Relaxed structures: In0.0625Ga0.9375As/Al0.5625Ga0.4375As0.9375Sb0.0625 on GaAs(001)

Each layer is strained to the substrate's lattice, and an alloy is one quasirandom cell.

A superlattice of the two layers (Al14As47Ga32In2Sb), relaxed in r2SCAN:
96
Lattice="7.9917 0 0 0 7.9917 0 0 0 34.2887" pbc="T T T"
In 7.988 0.001 0.703
Ga 0 3.997 0.695
Ga 3.995 3.996 0.708
Ga 3.997 7.991 0.721
As 1.995 3.995 2.131
As 5.996 3.997 2.132
As 2.083 0 2.217
As 5.906 -0.001 2.222
Ga 2.011 2.015 3.585
Ga 5.978 2.016 3.587
Ga 2.012 5.976 3.585
Ga 5.979 5.976 3.588
As -0.001 1.999 4.989
As 3.995 2.011 5.012
As 0 5.992 4.989
As 3.995 5.979 5.012
Ga 0 0 6.413
Ga 3.995 -0.001 6.416
Ga 0 3.995 6.414
Ga 3.995 3.995 6.416
As 5.993 -0.001 7.84
As 2.01 3.995 7.819
As 5.98 3.995 7.819
As 1.998 7.991 7.839
Ga 2.014 2.011 9.244
Ga 5.977 2.011 9.245
Ga 2.014 5.979 9.244
Ga 5.977 5.979 9.245
As 0 2.085 10.614
As 0 5.905 10.614
As 3.995 1.996 10.695
As 3.995 5.995 10.696
Ga 3.995 -0.001 12.127
Ga 0.001 3.995 12.117
Ga 3.995 3.995 12.119
In 0.001 7.991 12.128
As 2 3.995 13.548
As 5.992 3.994 13.545
As 2.092 7.991 13.638
As 5.9 7.991 13.632
Ga 2.016 2.017 15.004
Ga 5.977 2.015 14.998
Ga 2.016 5.973 15.004
Ga 5.976 5.975 14.997
As 4 2.017 16.437
As 7.989 1.997 16.401
As 4 5.974 16.436
As 7.988 5.993 16.399
Al 7.98 3.996 17.814
Ga 3.996 7.99 17.835
Al 7.989 7.989 17.819
Ga 4.004 3.996 17.858
As 1.991 0.002 19.249
As 1.985 3.99 19.222
As 5.999 0 19.258
As 6.004 3.996 19.27
Ga 1.999 5.972 20.645
Al 2 2.015 20.654
Al 5.992 1.995 20.684
Al 5.992 5.997 20.681
As 0.018 2.023 22.084
As 3.978 2.021 22.087
As 0.017 5.971 22.083
As 3.977 5.973 22.085
Al 0.101 7.991 23.445
Al 0.006 3.998 23.549
Ga 3.908 7.99 23.469
Al 3.989 3.997 23.551
As 1.991 0 24.971
Sb 6 0.007 24.971
As 1.997 3.996 24.976
As 5.994 3.996 24.974
Ga 1.998 1.999 26.403
Ga 1.997 5.993 26.403
Al 5.999 2.1 26.497
Ga 5.996 5.914 26.479
As 0.025 2.012 27.874
As 3.975 2.008 27.857
As 0.021 5.979 27.869
As 3.977 5.983 27.853
Al 0.023 3.998 29.298
Ga 3.965 3.998 29.27
Al 0.002 7.989 29.275
Ga 3.993 7.989 29.269
As 1.999 0.001 30.707
As 5.993 0 30.7
As 2.014 3.993 30.715
As 5.972 3.995 30.667
Al 2.023 2.005 32.128
Al 5.969 2.015 32.106
Ga 2.023 5.985 32.124
Al 5.969 5.976 32.101
As 7.987 2.091 33.47
As 7.984 5.903 33.473
As 4.001 1.992 33.573
As 4.003 5.998 33.573
